Relaxed structures from a DFT study of the aqueous cleavage of the Si-Ge bond of Si(GeH3)(OH)2-GeH3 (a cluster model of SiGe) by water (helped by H3PO4); 3 further explicit waters

They can include metastable forms and fragments. Learned potentials proposed many of the starting structures.

The reactants' complex (2 Ge, 19 H, 10 O, 1 P and 1 Si atoms, singlet), relaxed in B3LYP-D4 in a continuum of water:
33
pbc="F F F"
O -0.624 1.512 0.524
Si 0.022 1.741 -1.002
O 0.237 0.281 -1.757
Ge -1.501 3.089 -2.271
Ge 2.199 2.661 -0.655
O -1.796 -1.434 -1.694
O -0.288 -1.746 1.914
P 0.923 -1.021 2.404
O 0.685 0.526 2.541
O 1.407 -1.454 3.848
O 2.21 -1.282 1.579
O 1.941 -1.681 -0.881
O -0.217 -3.3 -0.353
O -2.419 -0.411 0.839
H -1.433 0.932 0.611
H 2.103 -1.427 0.539
H -1.715 4.464 -1.603
H -2.876 2.394 -2.381
H -0.973 3.331 -3.7
H 3.085 1.654 0.109
H 2.118 3.963 0.166
H 2.876 2.981 -2.003
H -2.236 -1.085 -0.888
H -0.552 -0.339 -1.823
H -0.269 -2.871 0.535
H 0.2 0.953 1.761
H 0.75 -1.333 4.556
H 1.427 -0.916 -1.239
H 1.277 -2.41 -0.855
H -0.304 -4.253 -0.204
H -1.305 -2.215 -1.351
H -1.749 -0.948 1.331
H -3.203 -0.359 1.406

The products' complex (2 Ge, 19 H, 10 O, 1 P and 1 Si atoms, singlet), relaxed in B3LYP-D4 in a continuum of water:
33
pbc="F F F"
O -0.917 -1.42 1.098
Si 0.608 -0.976 1.509
O 0.641 0.205 2.65
Ge 1.775 -2.871 2.34
Ge -1.424 -3.009 -2.431
O -1.127 2.143 1.903
O -1.961 0.687 -0.279
P -1.381 1.048 -1.609
O -0.134 0.166 -1.968
O -2.37 0.864 -2.828
O -1.02 2.552 -1.764
O 0.455 3.45 0.08
O 1.3 -0.387 0.111
O 2.76 1.869 0.18
H -0.176 -3.061 -1.537
H 0.025 0.968 2.503
H 1.083 -3.451 3.59
H 3.219 -2.49 2.723
H 1.839 -3.976 1.267
H -2.49 -2.104 -1.793
H -1.047 -2.458 -3.817
H -1.997 -4.43 -2.592
H 3.296 2.021 0.975
H -1.811 2.497 2.492
H -1.424 -0.748 0.577
H -0.052 3.124 0.861
H -2.721 -0.039 -2.929
H -1.599 1.676 1.172
H -0.388 2.939 -1.024
H 0.444 -0.093 -1.173
H 1.915 0.391 0.179
H 1.3 2.944 0.098
H 3.377 1.968 -0.564

An intermediate (2 Ge, 19 H, 10 O, 1 P and 1 Si atoms, singlet), relaxed in B3LYP-D4 in a continuum of water:
33
pbc="F F F"
O -0.521 -0.395 1.16
Si 1.01 -0.881 0.58
O 2.134 0.365 0.425
Ge 1.261 -2.936 -0.639
Ge 1.845 -1.784 2.739
O 1.906 2.927 -0.54
O -1.159 2.224 1.369
P -1.647 2.924 0.035
O -2.937 2.199 -0.467
O -0.56 2.576 -1.063
O -1.859 4.368 0.262
O -2.874 -0.35 -0.338
O 0.336 -0.069 -1.198
O -1.629 -1.291 -2.631
H -0.722 -0.707 2.057
H 2.748 0.442 1.17
H 0.68 -4.084 0.219
H 2.773 -3.216 -0.792
H 0.621 -3.019 -2.042
H 2.931 -2.881 2.569
H 0.73 -2.456 3.59
H 2.489 -0.726 3.683
H 2.054 2.017 -0.183
H 2.091 3.528 0.199
H -0.907 1.262 1.281
H -2.925 1.165 -0.451
H -2.596 -0.718 -1.206
H -2.078 -0.469 0.227
H 0.408 2.846 -0.84
H -0.343 -0.576 -1.713
H -0.007 0.853 -1.167
H -1.463 -2.234 -2.788
H -1.788 -0.905 -3.508

An intermediate (2 Ge, 19 H, 10 O, 1 P and 1 Si atoms, singlet), relaxed in B3LYP-D4 in a continuum of water:
33
pbc="F F F"
O -0.945 -0.839 0.217
Si 0.12 -1.342 -0.942
O 1.584 -0.628 -0.746
Ge 0.267 -3.715 -1.05
Ge 3.109 -1.336 2.052
O 1.702 2.094 -0.836
O -3.073 0.511 -0.394
P -2.732 1.896 -1.038
O -4.101 2.447 -1.591
O -1.81 1.635 -2.28
O -2.179 2.91 -0.101
O 0.094 2.61 1.049
O -0.565 -0.688 -2.311
O -0.043 0.368 2.417
H -0.604 -0.458 1.075
H 2.137 -0.892 0.07
H 0.917 -4.25 0.24
H 1.131 -4.143 -2.252
H -1.134 -4.339 -1.2
H 3.2 -2.769 2.748
H 2.26 -0.679 3.255
H 4.509 -0.808 2.604
H 1.739 1.104 -0.858
H 0.782 2.423 0.291
H -2.274 -0.051 -0.118
H -4.547 1.886 -2.251
H 0.048 1.78 1.621
H -0.819 2.731 0.604
H 2.61 2.387 -0.661
H -0.247 -0.96 -3.187
H -1.341 0.746 -2.337
H 0.822 0.002 2.715
H -0.621 0.364 3.197
